Relaxed structures from a DFT study of the asymmetric 46.4° grain boundary (12 -11 5)/(16 -3 -5) (Σ29) in fluorite CoSi2

They can include metastable forms and reference structures, such as a clean host or a free molecule. Learned potentials proposed many of the starting structures, and made any amorphous part.

A form of the boundary (191 Co and 382 Si atoms), relaxed in r2SCAN:
573
Lattice="15.4973 0 -0.0068 3.6464 15.5241 0.0108 -2.5322 1.253 30.1055" pbc="T T T"
Si 8.661 3.879 0.102
Si 11.859 5.862 0.099
Si 13.697 13.6 0.133
Co 5.009 9.723 0.233
Si 13.224 0.081 0.315
Si 15.035 7.862 0.275
Co 8.204 11.739 0.261
Co 11.408 13.691 0.404
Si 0.922 2.047 0.468
Si 2.722 9.835 0.506
Co 10.951 0.13 0.632
Si 4.116 4.037 0.635
Si 5.926 11.803 0.65
Si 9.126 13.79 0.735
Co 14.139 2.145 0.754
Si 8.673 0.22 0.927
Co 1.837 4.109 0.916
Si 7.283 6.029 0.888
Si 10.468 7.988 0.879
Si 13.689 9.987 1.023
Si 11.86 2.197 1.114
Si 15.049 4.21 1.176
Co 5.016 6.096 1.188
Co 8.197 8.083 1.314
Co 11.389 10.054 1.267
Si 16.874 11.996 1.258
Si 2.729 6.176 1.382
Si 4.574 13.935 1.427
Si 4.133 0.397 1.57
Co 14.61 12.03 1.595
Si 5.91 8.169 1.668
Si 9.11 10.159 1.668
Co 17.796 14.043 1.727
Si 7.294 2.409 1.762
Si 12.32 12.102 1.76
Co 1.847 0.467 1.88
Si 10.469 4.31 1.92
Si 13.675 6.354 1.953
Co 5.026 2.478 2.077
Si 15.514 14.109 2.07
Si 15.06 0.582 2.183
Si 16.866 8.371 2.158
Si 2.741 2.542 2.339
Co 8.178 4.465 2.315
Co 11.359 6.39 2.276
Si 4.558 10.301 2.408
Co 14.599 8.438 2.491
Si 7.758 12.283 2.453
Si 5.887 4.542 2.642
Si 12.315 8.45 2.608
Si 10.973 14.273 2.58
Si 9.079 6.525 2.746
Co 2.248 10.443 2.705
Si 10.513 0.684 2.823
Si 13.706 2.703 2.929
Co 5.492 12.351 2.862
Co 8.725 14.303 2.947
Co 8.219 0.8 3.105
Si 1.406 4.701 3.083
Si 15.482 10.489 3.069
Si 3.202 12.488 3.164
Co 11.437 2.72 3.338
Co 14.624 4.783 3.349
Si 6.435 14.412 3.251
Si 5.936 0.87 3.438
Si 4.563 6.659 3.376
Si 10.937 10.622 3.412
Co 2.275 6.796 3.538
Si 7.725 8.654 3.465
Si 9.148 2.84 3.617
Si 12.345 4.818 3.637
Si 15.47 6.83 3.847
Si 14.196 12.611 3.782
Co 5.474 8.734 3.913
Co 8.672 10.734 3.873
Co 11.874 12.668 3.922
Si 17.347 14.635 3.88
Si 1.437 1.031 4.044
Si 3.189 8.872 4.055
Si 4.566 2.993 4.261
Si 6.385 10.801 4.309
Co 15.094 14.661 4.316
Co 14.628 1.168 4.39
Si 10.96 6.948 4.427
Si 9.634 12.721 4.401
Co 2.288 3.109 4.541
Si 7.673 5.029 4.458
Si 12.801 14.735 4.454
Si 14.186 8.906 4.714
Co 11.886 8.988 4.73
Si 12.347 1.192 4.811
Si 15.486 3.247 4.801
Si 17.284 11.067 4.86
Co 5.38 5.089 4.961
Si 3.085 5.261 5.043
Si 5.082 12.93 5.007
Co 8.561 7.153 5.08
Si 9.643 9.126 5.096
Si 12.755 11.013 5.14
Si 8.355 14.761 5.106
Si 7.755 1.331 5.254
Si 6.243 7.156 5.355
Co 14.985 11.046 5.448
Co 2.767 13.138 5.36
Si 11.026 3.265 5.498
Si 14.111 5.314 5.504
Co 6.131 14.948 5.469
Si 1.724 7.453 5.58
Co 5.442 1.319 5.655
Co 8.705 3.419 5.79
Co 11.898 5.346 5.798
Si 15.996 13.135 5.793
Si 3.743 15.186 5.752
Si 3.232 1.532 5.891
Si 6.402 3.343 6.022
Si 9.649 5.441 5.978
Si 5.056 9.311 6.106
Si 8.28 11.082 6.058
Si 11.567 13.162 6.077
Co 15.071 7.27 6.162
Si 12.774 7.458 6.316
Co 2.738 9.498 6.262
Si 14.15 1.817 6.505
Si 14.713 15.217 6.532
Si 1.768 3.756 6.554
Si 15.97 9.379 6.589
Co 6.002 11.362 6.625
Co 12.383 15.26 6.612
Si 3.634 11.552 6.685
Si 11.385 9.574 6.789
Co 9.35 13.132 6.79
Si 7.114 13.302 6.799
Si 10.079 15.314 6.874
Si 9.561 1.757 6.955
Co 15.103 3.921 7.007
Co 11.903 1.783 7.22
Co 1.8 5.945 7.232
Si 7.907 7.121 7.236
Si 3.446 7.671 7.22
Si 5.318 5.4 7.28
Co 9.009 9.126 7.317
Co 12.738 11.462 7.296
Si 12.761 3.914 7.543
Si 17.829 14.045 7.452
Si 5.383 14.885 7.527
Si 14.936 11.602 7.724
Co 7.598 15.534 7.742
Si 11.221 5.941 7.794
Co 5.633 7.639 7.846
Si 13.308 13.594 7.863
Co -0.03 0.61 7.98
Si 8.998 4.527 8.034
Si 15.196 5.96 8.065
Si 6.743 9.664 8.098
Co 15.643 13.745 8.128
Si 5.068 12.646 8.225
Si 3.306 4.157 8.273
Co 11.706 8.019 8.305
Si 10.93 12.286 8.287
Si 6.685 3.494 8.357
Si 2.38 10.356 8.367
Si 8.787 11.16 8.465
Co 11.181 14.502 8.648
Si 0.626 2.729 8.68
Si 4.371 2.02 8.801
Si 10.535 2.463 8.947
Co 7.202 5.683 8.871
Co 3.693 6.279 8.856
Si 13.74 1.698 9.006
Si 15.706 9.128 8.959
Si 12.146 10.151 9.022
Co 2.969 12.538 9.045
Si 8.201 1.118 9.122
Co 6.742 11.707 9.338
Si 15.395 15.774 9.28
Si 2.067 0.768 9.354
Co 14.287 3.935 9.441
Si 9.981 8.952 9.383
Co 10.819 4.571 9.459
Si 3.935 8.437 9.494
Si 9.324 15.422 9.543
Si 1.662 7.003 9.633
Si 13.51 8.02 9.617
Co 16.213 11.473 9.622
Si 7.777 7.702 9.669
Si 3.423 14.85 9.839
Si 7.143 14.048 9.948
Co 6.305 2.107 10.046
Co 2.548 2.852 9.988
Co 14.074 10.241 10.052
Co 10.36 11.076 10.06
Si 13.003 14.543 10.062
Si 5.455 6.403 10.19
Si 11.255 6.758 10.153
Si 16.751 13.702 10.195
Co 5.942 8.747 10.343
Co 2.047 9.302 10.329
Si 14.816 5.941 10.424
Si 8.979 5.509 10.486
Co 9.978 1.083 10.587
Si 4.835 12.764 10.58
Si 10.765 13.297 10.557
Si 3.052 5.018 10.66
Si 6.725 4.261 10.845
Si 14.394 12.34 10.847
Co 17.111 15.861 10.849
Si 12.603 4.672 10.878
Si 8.464 12.003 10.925
Si 0.699 3.791 11.006
Si 2.626 11.473 11.081
Co 5.321 14.928 11.121
Co 9.425 7.661 11.154
Si 4.454 2.929 11.34
Si 10.378 3.287 11.327
Si 6.285 10.737 11.377
Si 12.213 11.1 11.358
Co 8.888 14.2 11.435
Si 13.95 2.545 11.452
Co 13.088 6.844 11.499
Si 8.082 2.034 11.631
Co 1.191 5.949 11.632
Si 15.814 10.187 11.608
Si 3.985 9.411 11.77
Si 2.129 1.592 11.854
Si 9.885 9.806 11.86
Co 12.661 13.281 11.862
Co 4.93 5.121 11.991
Si 13.537 9.007 12.05
Si 5.804 0.834 12.052
Si 11.728 1.2 12.083
Si 7.578 8.607 12.142
Co 16.269 12.414 12.065
Co 8.517 4.199 12.277
Si 1.67 8.096 12.297
Si 3.482 15.871 12.251
Co 4.431 11.556 12.424
Si 13.099 15.454 12.53
Si 5.374 7.305 12.56
Si 11.259 7.702 12.577
Si 7.112 15.043 12.6
Co 12.197 3.364 12.692
Co 8.048 10.759 12.813
Si 16.712 14.598 12.764
Co 0.283 2.521 12.857
Si 14.924 6.835 12.873
Si 10.761 14.192 12.923
Si 8.979 6.365 12.982
Si 3.048 5.973 13.058
Si 4.875 13.751 13.081
Co 3.993 1.682 13.206
Co 11.744 9.866 13.188
Si 12.626 5.538 13.333
Si 14.476 13.309 13.298
Si 6.724 5.107 13.423
Co 15.359 9.007 13.449
Si 8.52 12.939 13.385
Co 7.594 0.817 13.526
Si 0.761 4.688 13.54
Si 2.592 12.473 13.517
Co 3.546 8.168 13.611
Si 10.341 4.251 13.745
Si 12.18 12.051 13.779
Si 4.441 3.846 13.858
Si 6.229 11.659 13.865
Co 14.917 15.462 13.932
Co 7.147 7.315 13.986
Si 15.808 11.2 14.028
Si 14.014 3.403 14.069
Co 3.036 14.638 14.141
Si 8.078 2.966 14.191
Si 9.888 10.763 14.241
Si 2.131 2.562 14.278
Si 3.968 10.333 14.321
Co 10.791 6.417 14.399
Co 6.703 13.812 14.489
Si 11.735 2.111 14.558
Si 13.554 9.887 14.597
Si 5.79 1.695 14.655
Co 14.464 5.566 14.713
Si 7.636 9.466 14.67
Si -0.151 1.282 14.783
Si 1.726 9.042 14.773
Co 10.339 12.95 14.802
Co 2.587 4.727 14.932
Si 9.416 0.827 14.993
Si 11.268 8.59 15.026
Si 5.331 8.211 15.077
Si 7.182 15.974 15.111
Co 14.011 12.074 15.171
Co 6.26 3.851 15.302
Si 14.873 7.759 15.33
Si 16.749 15.519 15.321
Si 8.962 7.335 15.433
Co 2.134 11.235 15.39
Si 10.809 15.106 15.449
Si 3.045 6.914 15.506
Si 4.863 14.69 15.546
Co 9.895 2.989 15.615
Co 5.807 10.384 15.705
Si 12.63 6.468 15.783
Si 14.467 14.239 15.825
Si 6.711 6.039 15.862
Si 8.52 13.835 15.912
Co 13.562 2.163 15.962
Si 2.584 13.398 16.034
Si 0.79 5.601 16.075
Co 9.452 9.486 16.117
Co 1.681 1.339 16.171
Si 10.37 5.142 16.238
Si 12.157 12.956 16.246
Si 4.418 4.75 16.324
Si 6.258 12.551 16.359
Co 13.052 8.634 16.492
Si 14.007 4.328 16.586
Si 15.837 12.113 16.564
Co 9.004 15.984 16.577
Si 8.079 3.862 16.718
Co 1.239 7.794 16.654
Si 9.874 11.694 16.68
Si 2.122 3.492 16.805
Si 3.972 11.263 16.771
Co 4.854 6.935 16.916
Co 12.605 15.12 16.897
Si 11.724 3.051 17.022
Si 13.551 10.828 17.046
Si 7.619 10.436 17.122
Si 5.837 2.609 17.181
Si 1.674 9.966 17.231
Co 16.316 14.28 17.246
Si -0.113 2.204 17.34
Co 8.55 6.042 17.29
Co 4.401 13.437 17.412
Si 9.486 1.758 17.503
Si 5.339 9.099 17.526
Si 11.224 9.496 17.543
Si 3.5 1.347 17.573
Co 12.168 5.245 17.68
Si 14.928 8.705 17.806
Co 8.082 12.602 17.826
Si 13.117 0.93 17.852
Co 0.33 4.388 18.039
Si 9.02 8.194 17.961
Si 4.87 15.601 18.021
Si 3.061 7.794 18.053
Co 11.668 11.68 18.113
Si 10.794 15.968 18.051
Co 3.938 3.52 18.241
Si 6.714 6.995 18.243
Si 14.469 15.209 18.25
Si 12.614 7.39 18.334
Si 0.784 6.614 18.495
Co 15.407 10.852 18.471
Si 8.517 14.767 18.472
Co 3.51 9.957 18.604
Co 7.71 2.601 18.668
Si 4.385 5.702 18.745
Si 10.314 6.064 18.726
Si 2.648 14.256 18.652
Si 6.22 13.514 18.777
Si 12.145 13.872 18.763
Co 7.174 9.14 18.95
Co 11.277 1.873 18.983
Si 13.972 5.329 19.023
Si 15.899 13.01 19.097
Si 8.134 4.799 19.178
Si 3.995 12.129 19.225
Co -0.512 0.94 19.255
Si 2.204 4.461 19.256
Si 9.873 12.54 19.258
Si 13.547 11.784 19.444
Si 5.833 3.504 19.547
Si 11.763 4.037 19.523
Co 6.62 15.718 19.517
Si 7.62 11.292 19.617
Si 1.783 10.86 19.679
Co 14.552 7.5 19.775
Co 10.657 8.054 19.761
Si -0.153 3.1 19.909
Si 11.143 10.398 19.913
Si 3.596 2.258 20.042
Co 6.238 5.725 20.043
Si 5.343 10.043 19.951
Co 2.524 6.56 20.052
Co 14.05 13.95 20.115
Co 10.293 14.695 20.057
Si 9.455 2.753 20.155
Si 13.175 1.952 20.265
Si 8.821 9.099 20.434
Co 0.385 5.328 20.481
Si 3.088 8.781 20.487
Si 14.936 9.799 20.471
Si 7.274 1.379 20.56
Si 12.663 8.365 20.609
Co 5.779 12.23 20.644
Si 6.617 7.849 20.721
Co 2.312 12.866 20.663
Si 14.532 16.034 20.749
Si 1.203 1.027 20.823
Co 9.856 5.094 20.765
Si 8.397 15.683 20.982
Co 13.63 4.263 21.058
Si 4.452 6.651 21.082
Si 0.892 7.674 21.144
Si 2.858 15.103 21.097
Co 12.905 10.523 21.248
Co 9.396 11.118 21.232
Si 6.063 14.338 21.157
Si 12.228 14.782 21.302
Si 15.972 14.073 21.423
Co 5.418 2.299 21.456
Si 7.811 5.641 21.639
Si 14.218 6.445 21.737
Si 9.914 13.307 21.746
Si 5.669 4.515 21.816
Co 4.893 8.782 21.798
Si 13.293 12.644 21.83
Si 11.53 4.155 21.879
Co 0.955 3.056 21.976
Si 9.855 7.137 22.005
Si 1.402 10.841 22.038
Si 7.6 12.274 22.069
Co 16.628 16.191 22.124
Si 3.29 3.207 22.24
Co 10.966 9.162 22.258
Si 5.377 10.861 22.309
Co 9 1.267 22.361
Si 1.662 5.199 22.38
Si 11.216 1.916 22.576
Si 3.838 12.888 22.56
Si -1.23 2.756 22.652
Co 3.86 5.339 22.807
Co 7.589 7.676 22.787
Si 11.28 11.401 22.824
Si 13.152 9.13 22.884
Si 8.691 9.68 22.867
Co 14.798 10.856 22.871
Co 4.696 15.018 22.884
Co 1.495 12.881 23.097
Si 7.037 15.045 23.148
Si 6.52 1.487 23.229
Si 9.484 3.5 23.304
Co 7.248 3.67 23.313
Si 5.214 7.227 23.314
Si 12.964 5.249 23.418
Co 4.215 1.541 23.491
Co 10.596 5.439 23.478
Si 0.628 7.422 23.514
Si 14.83 13.045 23.549
Si 1.885 1.584 23.572
Si 2.448 14.984 23.598
Co 13.86 7.303 23.841
Si 3.824 9.343 23.787
Co 1.528 9.531 23.941
Si 5.032 3.639 24.026
Si 8.318 5.72 24.045
Si 11.543 7.49 23.997
Si 6.95 11.36 24.126
Si 10.196 13.458 24.081
Si 13.366 15.269 24.212
Si 0.603 3.666 24.311
Co 4.701 11.455 24.305
Co 7.894 13.382 24.314
Si 12.855 1.616 24.352
Co 11.156 15.482 24.448
Si 14.874 9.348 24.523
Co 10.468 1.854 24.634
Si 2.487 11.487 24.599
Si 5.573 13.536 24.605
Co 13.831 3.663 24.743
Co 1.613 5.755 24.655
Si 10.356 9.645 24.749
Si 8.844 15.47 24.849
Si 8.243 2.04 24.997
Si 3.843 5.788 24.963
Si 6.956 7.676 25.007
Co 8.037 9.648 25.023
Si 11.517 3.871 25.096
Si 13.513 11.54 25.06
Co 11.218 11.712 25.143
Si -0.685 5.735 25.243
Si 1.112 13.554 25.303
Si 4.251 15.609 25.292
Co 4.712 7.813 25.373
Si 2.412 7.895 25.39
Si 3.797 2.066 25.649
Si 8.926 11.772 25.645
Co 14.31 13.693 25.562
Si 6.964 4.081 25.702
Si 5.638 9.853 25.677
Co 1.97 15.634 25.713
Co 1.504 2.141 25.788
Si 10.213 6 25.795
Si 12.033 13.808 25.842
Si 13.409 7.929 26.049
Si 15.162 15.77 26.059
Si -0.749 2.166 26.223
Co 4.725 4.133 26.181
Co 7.927 6.067 26.23
Co 11.124 8.067 26.191
Si 2.402 4.19 26.321
Si 1.128 9.971 26.256
Si 4.254 11.983 26.466
Si 7.45 13.962 26.487
Si 8.873 8.147 26.638
Co 14.323 10.005 26.565
Si 5.662 6.179 26.691
Si 12.035 10.142 26.727
Si 10.662 15.931 26.666
Co 1.975 12.019 26.755
Co 5.161 14.082 26.766
Si 10.163 2.389 26.852
Si 13.396 4.313 26.94
Si 1.116 6.312 27.034
Si 15.193 12.1 27.02
Co 8.379 16.001 26.998
Co 7.874 2.498 27.157
Co 11.107 4.45 27.241
Si 2.892 14.098 27.174
Si 6.085 16.117 27.28
Co 14.35 6.358 27.399
Si 7.519 10.276 27.358
Si 5.625 2.528 27.524
Si 4.283 8.351 27.495
Si 10.711 12.259 27.461
Co 1.999 8.363 27.612
Si 8.841 4.518 27.65
Si 12.04 6.5 27.696
Co 5.24 10.411 27.828
Co 8.42 12.336 27.788
Si 13.858 14.259 27.764
Si -0.267 8.43 27.945
Si 1.539 16.219 27.92
Si 1.085 2.693 28.033
Co 11.572 14.323 28.026
Si 2.924 10.447 28.151
Si 6.129 12.491 28.183
Co 14.751 16.334 28.224
Si 4.278 4.699 28.343
Si 9.305 14.392 28.342
Co -1.198 2.758 28.377
Si 7.489 6.643 28.435
Si 10.689 8.632 28.435
Co 1.988 4.772 28.508
Si 12.465 16.404 28.533
Si 12.024 2.866 28.676
Si 13.869 10.625 28.722
Si -0.276 4.805 28.845
Co 5.209 6.748 28.837
Co 8.401 8.718 28.789
Co 11.582 10.705 28.915
Si 1.549 12.591 28.928
Si 4.739 14.604 28.989
Si 2.91 6.815 29.08
Si 6.13 8.813 29.224
Si 9.315 10.772 29.216
Co 14.762 12.692 29.187
Si 7.925 16.581 29.176
Co 2.46 14.656 29.349
Si 7.472 3.012 29.368
Si 10.672 4.998 29.453
Si 12.482 12.764 29.468
Co 5.648 16.671 29.471
Si 13.876 6.966 29.597
Si 15.676 14.755 29.636
Co 5.19 3.11 29.7
Co 8.395 5.062 29.842
Si 1.564 8.939 29.829
Si 3.374 16.72 29.789
Co 11.59 7.079 29.871
Si 2.901 3.201 29.97
Si 4.739 10.939 30.005
Si 7.938 12.922 30.002
Co -0.709 9.015 30.106
